Relaxed structures from a DFT study of Mn substituting for Ni at the coincidence interface of NiAl(110) with O-terminated α-quartz SiO2(0001)

They can include metastable forms and reference structures, such as a clean host or a free molecule. Learned potentials proposed many of the starting structures, and made any amorphous part.

A periodic cell (Al92MnNi91O96Si40, net moment 4.4 μB), relaxed in r2SCAN with the first 54 atoms held:
320
Lattice="8.5906 0 0 0 20.2483 0 -0.2055 -1.1179 22.9978" pbc="T T T"
Al 0.323 1.729 0.011
Al 5.979 9.548 0.025
Al 0.394 13.598 -0.001
Ni 4.376 11.595 0.145
Ni 4.623 15.631 0.084
Ni 7.573 15.771 0.084
Al 6.074 5.73 0.183
Ni 1.766 19.882 0.2
Ni 4.412 19.917 0.238
Ni 7.407 20.069 0.189
Ni 7.306 3.6 0.286
Ni 2.131 4.267 0.263
Ni 1.568 7.398 0.301
Ni 7.726 11.599 0.334
Ni 4.506 3.777 0.377
Ni 7.671 7.635 0.387
Ni 3.167 9.546 0.438
Ni 1.755 11.624 0.533
O 2.204 10.683 20.132
Si 1.721 12.199 20.113
Si 6.151 -0.818 20.418
Si 1.805 7.101 20.401
Si 5.924 9.851 20.381
Si 6.051 14.707 20.443
Si 1.688 17.089 20.406
Si 5.831 4.633 20.533
Si 1.35 2.234 20.606
O 5.475 0.411 21.19
O 1.165 8.38 21.202
O 6.087 8.532 21.294
O 2.344 15.921 21.348
O 1.01 3.581 21.419
O 5.422 11.062 21.354
O 6.557 13.489 21.383
O 5.229 15.69 21.448
O 6.41 18.176 21.432
O 2.326 6.003 21.451
Al 2.36 9.73 21.535
O 0.728 17.831 21.503
O 6.87 3.853 21.569
O 1.46 12.817 21.64
O 1.416 0.973 21.668
O 4.889 5.296 21.715
Al -0.101 4.444 22.546
Al 3.287 5 22.596
Al 5.874 12.322 22.563
Al 5.809 16.915 22.613
Al 5.644 0.659 22.918
Al 0.334 8.46 22.94
Al 3.006 16.685 22.894
Al 0.069 16.781 22.876
Al 2.833 0.674 22.972
Al 2.891 12.56 22.989
Ni 1.487 14.754 22.977
Ni 4.698 13.733 1.825
Ni 4.66 17.79 1.834
Ni 7.374 17.812 1.769
Ni 7.426 13.736 1.919
Al 3.172 15.742 1.938
Ni 1.736 17.768 1.898
Ni 7.422 1.65 2.001
Al 0.362 3.656 2.033
Al 0.328 15.732 1.966
Al 6.059 15.759 1.974
Al 0.27 19.822 2.037
Ni 1.721 1.561 2.061
Ni 4.565 1.609 2.067
Ni 4.498 5.672 2.068
Ni 7.554 5.653 2.067
Al 6.01 7.648 2.085
Al 3.199 7.734 2.054
Ni 7.48 9.662 2.056
Al 6.046 11.709 2.068
Ni 1.757 13.704 2.098
Al 3.12 19.814 2.115
Al 6.002 19.862 2.053
Al 6.002 3.661 2.202
Ni 1.767 5.702 2.183
Ni 4.723 9.705 2.189
Al 3.271 11.685 2.249
Al 3.116 3.595 2.251
Al 0.371 7.698 2.266
Ni 1.691 9.719 2.312
Al 0.283 11.716 2.318
Al 0.276 17.763 3.905
Al 3.177 17.766 3.927
Al 6.031 13.744 4.044
Ni 1.751 15.739 3.956
Ni 7.461 15.748 3.997
Ni 4.616 15.767 3.973
Al 6.038 17.783 3.954
Ni 4.59 19.795 4.041
Ni 7.466 19.802 4.043
Al 0.276 1.592 4.078
Al 3.142 1.58 4.129
Al 6.035 1.592 4.09
Ni 7.495 3.618 4.114
Al 0.316 5.643 4.142
Al 6.036 5.634 4.109
Ni 4.61 7.65 4.08
Ni 7.444 7.646 4.107
Al 0.296 13.744 4.111
Al 3.22 13.74 4.079
Ni 1.685 19.806 4.065
Ni 1.681 3.614 4.179
Ni 4.592 3.609 4.167
Al 3.164 5.642 4.163
Ni 1.798 7.68 4.168
Al 0.287 9.698 4.216
Al 3.215 9.693 4.197
Al 6.068 9.686 4.16
Ni 1.776 11.71 4.236
Ni 4.664 11.708 4.219
Ni 7.422 11.743 4.219
Ni 1.72 17.777 5.884
Al 3.137 15.751 6.037
Al 6.03 15.752 6.027
Ni 7.517 17.746 5.956
Ni 4.542 17.791 5.968
Al 6.038 19.803 6.028
Ni 1.665 1.578 6.141
Ni 4.63 1.607 6.117
Ni 4.607 5.606 6.146
Ni 7.497 5.643 6.144
Al 6.034 7.649 6.129
Ni 1.771 13.709 6.143
Al 0.358 15.739 6.05
Al 0.297 19.799 6.1
Al 3.124 19.819 6.068
Ni 7.463 1.577 6.15
Al 0.307 3.628 6.222
Al 3.119 3.612 6.169
Al 6.068 3.605 6.178
Ni 1.715 5.674 6.173
Al 0.31 7.681 6.162
Al 3.2 7.667 6.153
Ni 1.747 9.713 6.217
Ni 4.637 9.684 6.218
Ni 7.464 9.69 6.179
Al 0.297 11.723 6.241
Al 3.208 11.716 6.218
Al 6.054 11.738 6.243
Ni 4.612 13.743 6.158
Ni 7.463 13.747 6.173
Al 6.026 17.758 7.868
Al 3.158 1.567 8.032
Ni 4.499 15.79 8.021
Ni 7.568 15.765 8.024
Al 0.351 17.781 7.978
Al 3.083 17.814 7.965
Ni 4.596 19.793 7.99
Ni 4.539 3.6 8.142
Al 3.17 5.642 8.131
Al 6.078 5.631 8.097
Ni 1.796 7.692 8.132
Ni 4.613 7.675 8.148
Ni 7.435 7.683 8.13
Ni 7.44 19.777 8.073
Al 6.047 1.535 8.188
Al 0.248 1.576 8.176
Al 0.285 5.697 8.234
Al 0.292 9.698 8.2
Al 3.189 9.691 8.191
Al 6.075 9.713 8.169
Al 0.372 13.747 8.152
Al 3.216 13.737 8.203
Al 5.969 13.821 8.238
Ni 1.684 -0.377 8.28
Ni 7.545 3.625 8.271
Ni 1.795 11.738 8.26
Ni 4.629 11.712 8.264
Ni 7.411 11.782 8.349
Ni 1.789 15.729 8.302
Ni 1.725 3.603 8.363
Ni 4.652 17.718 9.719
Ni 7.349 17.766 9.751
Ni 7.512 13.812 9.95
Ni 6.055 15.763 9.87
Ni 4.467 1.638 9.984
Ni 1.804 5.73 10.014
Ni 4.68 5.765 9.962
Ni 4.676 9.686 10.019
Ni 1.689 17.848 9.982
Ni 5.936 -0.474 10.14
Al 5.974 3.629 10.07
Ni 7.358 5.668 10.139
Ni 0.322 7.668 10.06
Ni 7.455 9.646 10.091
Ni 1.72 9.738 10.056
Ni 1.793 13.673 10.112
Ni 7.5 1.708 10.169
Al 6.08 7.726 10.236
Al 3.412 19.664 10.196
Mn 1.822 1.57 10.272
Al 3.255 11.646 10.348
Al 0.31 11.77 10.335
Al 0.244 15.901 10.302
Al 3.154 7.729 10.432
Al 3.286 15.858 10.383
Al -0.073 19.727 10.361
Al 3.296 3.841 10.519
Al 0.329 3.796 10.611
Al 6.043 11.766 10.573
O 4.562 12.371 11.626
O 7.628 11.326 11.707
O 3.141 14.559 11.657
Al 5.979 17.555 11.692
Al 5.544 0.973 12.009
O 0.149 15.344 11.988
Al 0.937 8.052 12.214
Al 1.396 18.396 12.219
O 0.266 -0.436 12.285
O 0.643 4.23 12.345
O 3.66 4.191 12.31
Al 5.262 5.415 12.3
O 7.063 5.617 12.325
O 2.763 7.983 12.304
O 7.116 1.472 12.626
O 4.536 17.194 12.628
Si 3.936 13.531 12.655
O 7.185 17.351 12.926
O 2.795 19.198 12.872
O 4.474 1.735 13.145
O 0.461 9.448 13.098
Si 8.34 5.223 13.214
O 4.977 6.864 13.177
Si 8.145 10.75 13.186
Si 8.196 16.169 13.234
Si 8.259 0.652 13.377
Si 4.034 3.187 13.54
O 5.119 14.295 13.477
Si 3.983 18.366 13.548
Si 3.82 7.854 13.555
O 0.621 6.64 13.709
O 2.953 12.732 13.705
O 0.974 17.19 13.683
O 0.403 11.979 13.829
O 5.213 19.421 13.817
O 0.809 1.661 13.918
O 5.314 4.182 13.983
O 4.423 9.291 13.996
O 6.809 10.421 14.008
O 7.569 15.143 14.33
O 7.634 -0.161 14.646
O 7.8 4.627 14.636
O 2.93 3.085 14.706
Si 1.763 12.182 14.69
O 2.98 7.22 14.784
Si 6.088 14.592 14.761
Si 5.714 9.664 14.898
O 3.352 17.693 14.898
Si 6.154 -0.598 15.131
Si 1.8 17.336 15.145
Si 1.73 2.095 15.172
Si 1.453 6.96 15.174
Si 6.327 4.412 15.263
O 2.04 10.764 15.449
O 6.224 13.188 15.543
O 6.299 8.316 15.59
O 2.236 0.721 15.845
O 5.469 15.705 15.767
O 1.573 15.898 15.758
O 0.929 8.322 15.864
O 1.517 13.278 15.85
O 5.467 0.583 15.98
O 5.291 10.713 16.039
O 6.174 18.285 15.959
O 1.162 18.515 16.022
O 1.412 5.664 16.117
O 5.834 5.716 16.057
O 6.246 3.103 16.168
O 0.961 2.988 16.287
Si 1.541 9.681 16.56
Si 6.059 7.182 16.713
Si 5.722 12.133 16.662
Si 1.548 14.618 16.728
Si 1.725 -0.442 16.84
Si 5.779 16.944 16.767
Si 5.687 1.82 16.978
Si 1.234 4.368 17.083
O 4.387 12.645 17.398
O 2.822 9.278 17.45
O 0.358 10.286 17.482
O 4.265 2.196 17.649
O 7.39 7.08 17.636
O 4.76 7.519 17.598
O 0.207 14.687 17.627
O 2.889 14.739 17.619
O 3.002 -0.858 17.717
O 0.487 0.094 17.708
O 6.922 11.957 17.709
O 7.089 16.67 17.672
O 4.443 17.167 17.661
O -0.118 4.644 17.939
O 2.571 4.208 18.015
O 6.772 1.41 18.076
Si 3.858 8.558 18.449
Si 3.844 13.737 18.444
Si 8.046 11.146 18.518
Si 8.161 15.855 18.55
Si 3.884 18.369 18.6
Si 3.601 3.172 18.748
Si 7.953 5.99 18.685
Si 8.057 0.741 18.765
O 0.822 16.732 19.085
O 4.81 9.614 19.207
O 5.118 14.413 19.155
O 5.209 19.074 19.157
O 0.363 12.279 19.251
O 0.653 6.562 19.432
O 0.191 1.952 19.539
O 4.843 3.893 19.506
O 3.048 7.692 19.558
O 7.329 10.207 19.623
O 2.921 13.109 19.584
O 6.745 5.649 19.698
O 7.599 -0.407 19.794
O 2.772 2.326 19.842
O 2.959 17.917 19.841
O 7.424 15.33 19.873

A periodic cell (Al92MnNi91O96Si40, net moment 4.4 μB), relaxed in r2SCAN with the first 54 atoms held:
320
Lattice="8.5906 0 0 0 20.2483 0 -0.2055 -1.1179 22.9978" pbc="T T T"
Al 0.323 1.729 0.011
Al 5.979 9.548 0.025
Al 0.394 13.598 -0.001
Ni 4.376 11.595 0.145
Ni 4.623 15.631 0.084
Ni 7.573 15.771 0.084
Al 6.074 5.73 0.183
Ni 1.766 19.882 0.2
Ni 4.412 19.917 0.238
Ni 7.407 20.069 0.189
Ni 7.306 3.6 0.286
Ni 2.131 4.267 0.263
Ni 1.568 7.398 0.301
Ni 7.726 11.599 0.334
Ni 4.506 3.777 0.377
Ni 7.671 7.635 0.387
Ni 3.167 9.546 0.438
Ni 1.755 11.624 0.533
O 2.204 10.683 20.132
Si 1.721 12.199 20.113
Si 6.151 -0.818 20.418
Si 1.805 7.101 20.401
Si 5.924 9.851 20.381
Si 6.051 14.707 20.443
Si 1.688 17.089 20.406
Si 5.831 4.633 20.533
Si 1.35 2.234 20.606
O 5.475 0.411 21.19
O 1.165 8.38 21.202
O 6.087 8.532 21.294
O 2.344 15.921 21.348
O 1.01 3.581 21.419
O 5.422 11.062 21.354
O 6.557 13.489 21.383
O 5.229 15.69 21.448
O 6.41 18.176 21.432
O 2.326 6.003 21.451
Al 2.36 9.73 21.535
O 0.728 17.831 21.503
O 6.87 3.853 21.569
O 1.46 12.817 21.64
O 1.416 0.973 21.668
O 4.889 5.296 21.715
Al -0.101 4.444 22.546
Al 3.287 5 22.596
Al 5.874 12.322 22.563
Al 5.809 16.915 22.613
Al 5.644 0.659 22.918
Al 0.334 8.46 22.94
Al 3.006 16.685 22.894
Al 0.069 16.781 22.876
Al 2.833 0.674 22.972
Al 2.891 12.56 22.989
Ni 1.487 14.754 22.977
Ni 4.694 13.744 1.826
Ni 4.654 17.799 1.841
Ni 7.372 17.821 1.78
Ni 7.418 13.747 1.918
Al 3.17 15.757 1.95
Ni 1.729 17.776 1.91
Ni 1.719 1.566 2.05
Ni 7.413 1.662 1.99
Al 0.359 3.668 2.02
Al 0.319 15.748 1.98
Al 6.051 15.773 1.986
Al 0.263 19.83 2.038
Ni 4.559 1.62 2.054
Ni 4.489 5.683 2.064
Ni 7.552 5.667 2.065
Al 3.191 7.748 2.06
Al 6.001 7.662 2.081
Ni 7.475 9.675 2.053
Al 6.041 11.723 2.066
Ni 1.751 13.722 2.098
Al 3.12 19.82 2.114
Al 5.996 19.872 2.05
Al 3.111 3.608 2.24
Al 5.996 3.679 2.193
Ni 1.756 5.713 2.178
Ni 4.714 9.724 2.189
Al 0.368 7.719 2.265
Ni 1.687 9.742 2.313
Al 0.277 11.738 2.317
Al 3.264 11.71 2.25
Al 0.254 17.792 3.936
Ni 1.742 15.774 3.975
Ni 4.608 15.8 4.002
Ni 7.434 15.784 4.026
Al 3.174 17.795 3.956
Al 6.023 17.812 3.974
Ni 4.59 19.829 4.043
Ni 7.437 19.834 4.044
Al 0.27 1.618 4.051
Al 3.136 1.608 4.105
Al 6.017 1.624 4.077
Ni 4.578 3.648 4.149
Ni 7.486 3.645 4.089
Al 0.307 5.674 4.139
Al 6.027 5.666 4.1
Ni 4.601 7.679 4.083
Ni 7.434 7.673 4.105
Al 0.278 13.782 4.113
Al 3.209 13.775 4.087
Al 6.014 13.779 4.052
Ni 1.68 19.832 4.053
Ni 1.675 3.641 4.153
Al 3.151 5.678 4.158
Ni 1.785 7.711 4.173
Al 0.274 9.73 4.213
Al 3.203 9.724 4.199
Al 6.058 9.716 4.157
Ni 1.763 11.745 4.233
Ni 4.653 11.739 4.214
Ni 7.406 11.776 4.212
Ni 1.706 17.847 5.905
Ni 4.566 17.847 6.024
Ni 7.45 17.802 6.023
Ni 1.672 1.631 6.108
Ni 7.457 1.628 6.102
Ni 4.588 1.677 6.097
Al 3.108 3.669 6.141
Al 6.054 3.663 6.144
Ni 4.596 5.661 6.142
Ni 7.479 5.693 6.143
Al 6.02 7.697 6.128
Ni 1.75 13.761 6.136
Al 0.334 15.798 6.061
Al 3.126 15.803 6.067
Al 5.998 15.811 6.083
Al 0.265 19.846 6.059
Al 3.134 19.871 6.057
Al 6.011 19.854 6.059
Al 0.29 3.677 6.169
Ni 1.701 5.716 6.18
Al 0.295 7.728 6.159
Al 3.185 7.715 6.153
Ni 4.625 9.733 6.217
Ni 7.447 9.736 6.174
Ni 1.724 9.764 6.217
Al 0.27 11.772 6.234
Al 3.189 11.76 6.215
Al 6.039 11.786 6.245
Ni 4.599 13.784 6.171
Ni 7.422 13.809 6.171
Ni 4.553 -0.383 8.049
Al 0.351 17.835 7.981
Al 5.968 17.835 8.042
Al 3.079 17.87 7.967
Ni 7.46 -0.394 8.076
Ni 1.667 -0.35 8.104
Al 0.262 1.648 8.121
Al 6.035 1.604 8.08
Al 3.114 1.662 8.056
Ni 4.534 3.672 8.108
Al 3.148 5.701 8.136
Al 6.066 5.692 8.101
Ni 1.779 7.746 8.129
Ni 7.42 7.737 8.129
Al 0.307 13.797 8.122
Ni 7.551 15.842 8.054
Ni 4.45 15.854 8.105
Ni 1.695 3.712 8.248
Ni 7.529 3.697 8.201
Al 0.267 5.76 8.225
Ni 4.59 7.715 8.151
Al 0.267 9.744 8.202
Al 3.174 9.741 8.185
Al 6.052 9.756 8.171
Ni 1.749 11.769 8.246
Al 3.177 13.758 8.192
Ni 4.617 11.756 8.261
Al 5.939 13.894 8.28
Ni 1.749 15.768 8.308
Ni 7.372 11.836 8.371
Ni 7.473 17.936 9.817
Ni 4.579 1.695 9.911
Ni 6.029 15.933 9.894
Ni 1.703 1.731 9.98
Ni 7.423 1.753 10.023
Al 5.974 3.675 10.04
Ni 1.762 5.709 10.021
Ni 4.651 5.757 9.959
Ni 4.649 9.7 10.022
Ni 7.504 13.858 9.986
Ni 1.726 17.92 9.993
Ni 5.937 -0.398 10.149
Al 3.115 -0.219 10.127
Ni 7.384 5.658 10.145
Ni 0.31 7.682 10.058
Ni 7.422 9.644 10.091
Ni 1.713 9.751 10.052
Ni 1.665 13.665 10.053
Al 6.057 7.716 10.225
Mn 4.42 17.795 10.192
Al 0.268 11.745 10.34
Al 3.228 11.682 10.336
Al 3.182 15.596 10.32
Al 0.213 15.991 10.288
Al 0.104 -0.286 10.362
Al 3.126 7.726 10.422
Al 3.228 3.735 10.471
Al 0.362 3.681 10.632
Al 6.015 11.771 10.582
O 4.544 12.391 11.634
O 7.603 11.333 11.725
O 3.101 14.562 11.788
Al 6.349 18.093 11.841
O -0.001 15.376 11.941
Al 5.649 1.114 11.956
Al 0.927 8.042 12.215
O 4.647 17.554 12.216
Al 1.376 18.45 12.234
O 0.214 -0.417 12.336
O 3.641 4.149 12.251
O 0.64 4.212 12.343
Al 5.261 5.399 12.284
O 7.067 5.622 12.313
O 2.754 7.982 12.299
Si 3.938 13.518 12.711
O 7.111 1.542 12.802
O 2.72 19.222 13.029
O 4.451 1.709 13.07
O 0.437 9.434 13.098
Si 8.338 5.211 13.203
O 4.956 6.837 13.17
Si 8.139 10.747 13.195
O 7.157 17.36 13.168
Si 8.183 16.15 13.271
Si 4.01 18.396 13.448
Si 8.268 0.676 13.455
Si 4.024 3.162 13.491
Si 3.815 7.847 13.546
O 5.134 14.297 13.508
O 1.011 17.122 13.627
O 0.623 6.626 13.706
O 0.424 11.965 13.824
O 2.991 12.692 13.77
O 5.267 19.363 13.838
O 5.312 4.162 13.927
O 0.849 1.651 13.966
O 4.435 9.28 13.976
O 6.813 10.431 14.04
O 7.612 15.074 14.348
O 7.788 4.623 14.625
O 7.665 -0.18 14.717
O 2.969 3.081 14.703
Si 1.769 12.152 14.715
O 3.491 17.417 14.653
O 2.972 7.233 14.783
Si 6.119 14.558 14.79
Si 5.711 9.651 14.902
Si 1.923 17.252 15.039
Si 6.173 -0.608 15.17
Si 1.774 2.101 15.198
Si 6.307 4.4 15.227
Si 1.448 6.95 15.174
O 2.033 10.73 15.462
O 6.292 8.296 15.582
O 6.225 13.146 15.555
O 1.618 15.86 15.722
O 5.528 15.68 15.8
O 2.295 0.749 15.895
O 0.911 8.302 15.873
O 1.505 13.242 15.877
O 1.388 18.493 15.903
O 5.443 0.582 15.965
O 5.803 5.701 16.023
O 6.171 18.292 16.02
O 6.222 3.098 16.142
O 1.419 5.658 16.122
O 5.272 10.682 16.054
O 0.988 2.993 16.299
Si 1.534 9.652 16.574
Si 6.048 7.155 16.698
Si 5.714 12.1 16.676
Si 1.555 14.603 16.722
Si 1.783 -0.467 16.816
Si 5.788 16.933 16.794
Si 5.695 1.812 16.966
Si 1.251 4.369 17.098
O 4.385 12.626 17.413
O 2.818 9.248 17.457
O 0.357 10.263 17.499
O 7.384 7.042 17.612
O 4.763 7.5 17.601
O 0.207 14.703 17.607
O 2.889 14.725 17.62
O 3.035 -0.854 17.738
O 0.49 -0.02 17.666
O 4.29 2.178 17.677
O 6.916 11.929 17.719
O 7.089 16.684 17.715
O 4.429 17.145 17.658
O 6.825 1.388 18.016
O 2.594 4.207 18.02
O -0.098 4.631 17.962
Si 3.846 13.729 18.449
Si 3.866 8.543 18.452
Si 8.05 11.135 18.528
Si 8.168 15.851 18.559
Si 3.893 18.352 18.61
Si 8.091 0.697 18.724
Si 7.957 5.982 18.685
Si 3.615 3.164 18.758
O 0.831 16.727 19.084
O 4.819 9.607 19.199
O 0.368 12.279 19.244
O 5.121 14.414 19.152
O 5.223 19.049 19.157
O 0.655 6.578 19.421
O 0.247 1.907 19.489
O 4.858 3.894 19.5
O 3.061 7.687 19.572
O 7.338 10.204 19.641
O 2.925 13.11 19.596
O 6.753 5.65 19.706
O 7.598 -0.407 19.785
O 2.965 17.913 19.85
O 2.788 2.34 19.868
O 7.436 15.313 19.879

A periodic cell (Al92MnNi91O96Si40, net moment 4.3 μB), relaxed in r2SCAN with the first 54 atoms held:
320
Lattice="8.5906 0 0 0 20.2483 0 -0.2055 -1.1179 22.9978" pbc="T T T"
Al 0.323 1.729 0.011
Al 5.979 9.548 0.025
Al 0.394 13.598 -0.001
Ni 4.376 11.595 0.145
Ni 4.623 15.631 0.084
Ni 7.573 15.771 0.084
Al 6.074 5.73 0.183
Ni 1.766 19.882 0.2
Ni 4.412 19.917 0.238
Ni 7.407 20.069 0.189
Ni 7.306 3.6 0.286
Ni 2.131 4.267 0.263
Ni 1.568 7.398 0.301
Ni 7.726 11.599 0.334
Ni 4.506 3.777 0.377
Ni 7.671 7.635 0.387
Ni 3.167 9.546 0.438
Ni 1.755 11.624 0.533
O 2.204 10.683 20.132
Si 1.721 12.199 20.113
Si 6.151 -0.818 20.418
Si 1.805 7.101 20.401
Si 5.924 9.851 20.381
Si 6.051 14.707 20.443
Si 1.688 17.089 20.406
Si 5.831 4.633 20.533
Si 1.35 2.234 20.606
O 5.475 0.411 21.19
O 1.165 8.38 21.202
O 6.087 8.532 21.294
O 2.344 15.921 21.348
O 1.01 3.581 21.419
O 5.422 11.062 21.354
O 6.557 13.489 21.383
O 5.229 15.69 21.448
O 6.41 18.176 21.432
O 2.326 6.003 21.451
Al 2.36 9.73 21.535
O 0.728 17.831 21.503
O 6.87 3.853 21.569
O 1.46 12.817 21.64
O 1.416 0.973 21.668
O 4.889 5.296 21.715
Al -0.101 4.444 22.546
Al 3.287 5 22.596
Al 5.874 12.322 22.563
Al 5.809 16.915 22.613
Al 5.644 0.659 22.918
Al 0.334 8.46 22.94
Al 3.006 16.685 22.894
Al 0.069 16.781 22.876
Al 2.833 0.674 22.972
Al 2.891 12.56 22.989
Ni 1.487 14.754 22.977
Ni 4.696 13.739 1.826
Ni 4.657 17.797 1.835
Ni 7.372 17.82 1.77
Ni 7.421 13.745 1.917
Al 3.172 15.752 1.942
Ni 1.733 17.775 1.903
Ni 7.418 1.658 1.998
Al 0.359 3.665 2.028
Al 0.323 15.744 1.97
Al 6.055 15.769 1.978
Al 0.267 19.83 2.038
Ni 1.719 1.569 2.055
Ni 4.562 1.618 2.063
Ni 4.49 5.681 2.065
Ni 7.551 5.661 2.065
Al 3.192 7.744 2.058
Al 6.002 7.658 2.082
Ni 7.475 9.669 2.056
Al 6.046 11.719 2.067
Ni 1.752 13.715 2.095
Al 3.12 19.822 2.115
Al 5.999 19.872 2.052
Al 3.112 3.605 2.247
Al 5.998 3.673 2.199
Ni 1.759 5.71 2.182
Ni 4.718 9.719 2.189
Al 3.265 11.701 2.248
Al 0.367 7.712 2.266
Ni 1.686 9.733 2.312
Al 0.276 11.73 2.317
Al 0.265 17.785 3.917
Al 3.176 17.789 3.939
Al 6.025 13.769 4.048
Ni 1.745 15.767 3.957
Ni 4.613 15.792 3.983
Ni 7.45 15.771 4.004
Al 6.032 17.806 3.958
Ni 4.593 19.822 4.044
Ni 7.452 19.829 4.044
Al 0.273 1.613 4.07
Al 3.134 1.601 4.119
Al 6.027 1.616 4.092
Ni 7.487 3.642 4.106
Al 0.307 5.665 4.141
Al 6.025 5.657 4.105
Ni 4.6 7.671 4.081
Ni 7.433 7.668 4.106
Al 0.289 13.77 4.108
Al 3.21 13.766 4.078
Ni 1.679 19.828 4.061
Ni 1.674 3.633 4.168
Ni 4.582 3.633 4.162
Al 3.154 5.665 4.163
Ni 1.788 7.701 4.17
Al 0.276 9.719 4.215
Al 3.205 9.716 4.195
Al 6.06 9.709 4.163
Ni 1.765 11.734 4.231
Ni 4.658 11.737 4.207
Ni 7.416 11.764 4.226
Ni 1.712 17.827 5.896
Al 0.349 15.781 6.047
Al 3.13 15.79 6.037
Al 6.018 15.791 6.045
Ni 4.559 17.833 5.989
Ni 7.484 17.784 5.98
Al 6.032 19.842 6.046
Ni 1.667 1.613 6.146
Ni 4.595 1.649 6.116
Ni 7.474 1.621 6.143
Ni 7.478 5.679 6.142
Al 6.016 7.683 6.126
Ni 1.753 13.75 6.146
Al 0.275 19.837 6.083
Al 3.128 19.857 6.055
Al 3.108 3.646 6.155
Al 6.057 3.641 6.162
Al 0.294 3.661 6.197
Ni 4.597 5.638 6.151
Ni 1.697 5.7 6.178
Al 0.296 7.712 6.163
Al 3.182 7.694 6.157
Ni 1.738 9.739 6.213
Ni 4.612 9.724 6.215
Ni 7.455 9.729 6.181
Al 0.291 11.755 6.24
Al 3.184 11.751 6.21
Al 6.042 11.775 6.245
Ni 4.594 13.779 6.151
Ni 7.462 13.786 6.173
Al 6.017 17.801 7.941
Ni 4.467 15.843 8.04
Ni 7.576 15.805 8.029
Al 0.342 17.818 7.971
Al 3.073 17.853 7.956
Ni 4.567 19.839 8.003
Al 3.13 1.619 8.075
Al 6.034 1.578 8.105
Ni 4.524 3.641 8.124
Al 3.132 5.676 8.138
Al 6.071 5.658 8.107
Ni 4.589 7.686 8.148
Ni 7.407 7.727 8.119
Ni 7.456 19.836 8.104
Ni 1.682 -0.37 8.159
Al 0.271 1.621 8.197
Ni 7.537 3.653 8.238
Al 0.262 5.735 8.23
Ni 1.773 7.723 8.152
Al 0.279 9.722 8.207
Al 3.187 9.715 8.202
Al 6.05 9.735 8.156
Ni 4.591 11.742 8.246
Al 0.356 13.787 8.165
Al 3.204 13.768 8.204
Al 5.96 13.888 8.201
Ni 1.703 3.667 8.286
Ni 1.758 11.762 8.273
Ni 1.782 15.769 8.305
Ni 7.434 11.788 8.357
Ni 4.557 17.82 9.751
Ni 7.42 17.878 9.786
Ni 4.568 1.635 9.944
Ni 6.045 15.883 9.851
Ni 1.794 1.628 10.023
Ni 1.749 5.677 10.032
Ni 4.63 5.68 9.951
Ni 1.727 9.717 10.041
Ni 4.721 9.711 10.042
Ni 7.445 13.865 9.962
Ni 1.682 17.896 9.977
Ni 7.369 1.672 10.08
Al 5.965 3.622 10.05
Ni 0.259 7.678 10.08
Ni 1.79 13.776 10.115
Ni 5.918 -0.461 10.151
Al 3.266 -0.413 10.188
Ni 7.392 5.587 10.155
Al 6 7.604 10.2
Al 3.165 11.647 10.35
Al 5.814 12.064 10.338
Al 0.223 15.951 10.294
Al 0.096 -0.357 10.359
Al 3.148 7.7 10.397
Mn 7.44 9.665 10.438
Al 0.339 11.919 10.374
Al 3.275 15.921 10.418
Al 3.225 3.68 10.488
Al 0.376 3.605 10.616
O 4.458 12.431 11.594
O 7.956 11.147 11.732
O 3.096 14.632 11.695
Al 5.982 17.627 11.685
Al 5.551 0.965 12.024
O 0.112 15.369 11.968
Al 0.971 7.978 12.243
Al 1.362 18.419 12.234
O 0.243 -0.413 12.296
O 3.644 4.126 12.259
O 0.65 4.166 12.325
Al 5.264 5.36 12.287
O 7.072 5.554 12.302
O 2.8 7.905 12.264
O 4.511 17.221 12.569
O 7.075 1.48 12.712
Si 3.887 13.578 12.666
O 7.162 17.37 12.937
O 2.757 19.2 12.914
O 4.417 1.684 13.121
Si 8.349 5.162 13.194
O 4.989 6.793 13.191
O 0.631 9.349 13.24
Si 8.17 16.183 13.228
Si 8.304 10.65 13.26
Si 8.242 0.653 13.408
Si 4.007 3.146 13.513
Si 3.846 7.813 13.53
O 5.101 14.312 13.47
Si 3.963 18.359 13.539
O 0.638 6.58 13.702
O 2.949 12.758 13.74
O 0.956 17.183 13.683
O 5.205 19.398 13.823
O 5.302 4.136 13.946
O 4.467 9.254 13.937
O 0.436 11.928 13.94
O 0.785 1.661 13.957
O 6.893 10.314 13.958
O 7.554 15.149 14.319
O 7.793 4.582 14.617
O 7.635 -0.197 14.666
O 2.923 3.075 14.7
O 2.98 7.227 14.765
Si 1.81 12.165 14.76
Si 6.078 14.59 14.753
Si 5.751 9.63 14.853
O 3.357 17.638 14.877
Si 6.148 -0.623 15.135
Si 1.801 17.312 15.138
Si 1.731 2.083 15.186
Si 6.313 4.378 15.232
Si 1.461 6.94 15.173
O 2.112 10.744 15.498
O 6.231 13.181 15.519
O 6.29 8.286 15.588
O 2.248 0.708 15.85
O 5.46 15.684 15.778
O 1.567 15.874 15.753
O 0.94 8.291 15.889
O 1.55 13.251 15.92
O 5.458 0.555 15.988
O 5.825 5.685 16.028
O 5.319 10.713 15.961
O 6.165 18.26 15.961
O 1.181 18.497 16.021
O 6.229 3.075 16.146
O 1.426 5.643 16.115
O 0.978 2.971 16.314
Si 1.567 9.649 16.578
Si 5.737 12.117 16.63
Si 6.056 7.143 16.701
Si 1.732 -0.456 16.84
Si 1.566 14.617 16.754
Si 5.773 16.925 16.773
Si 5.683 1.799 16.974
Si 1.249 4.358 17.095
O 4.407 12.629 17.384
O 2.842 9.233 17.464
O 0.383 10.264 17.495
O 7.394 7.043 17.612
O 4.774 7.474 17.613
O 2.915 14.747 17.628
O 0.491 0.075 17.707
O 4.268 2.18 17.657
O 6.939 11.924 17.672
O 0.224 14.684 17.651
O 7.088 16.654 17.673
O 4.443 17.154 17.673
O 3.007 19.38 17.721
O 2.59 4.209 18.023
O -0.099 4.629 17.957
O 6.781 1.404 18.065
Si 3.86 13.719 18.435
Si 3.88 8.523 18.459
Si 8.057 11.133 18.512
Si 8.163 15.856 18.559
Si 3.887 18.362 18.605
Si 7.959 5.978 18.684
Si 8.063 0.735 18.759
Si 3.61 3.162 18.752
O 0.82 16.742 19.085
O 4.822 9.598 19.201
O 0.362 12.274 19.249
O 5.132 14.393 19.152
O 5.212 19.071 19.156
O 0.655 6.574 19.424
O 0.198 1.946 19.533
O 4.853 3.884 19.507
O 3.067 7.677 19.578
O 7.329 10.209 19.623
O 2.926 13.096 19.57
O 6.751 5.647 19.701
O 7.599 -0.405 19.795
O 2.776 2.325 19.85
O 2.963 17.916 19.849
O 7.426 15.337 19.884
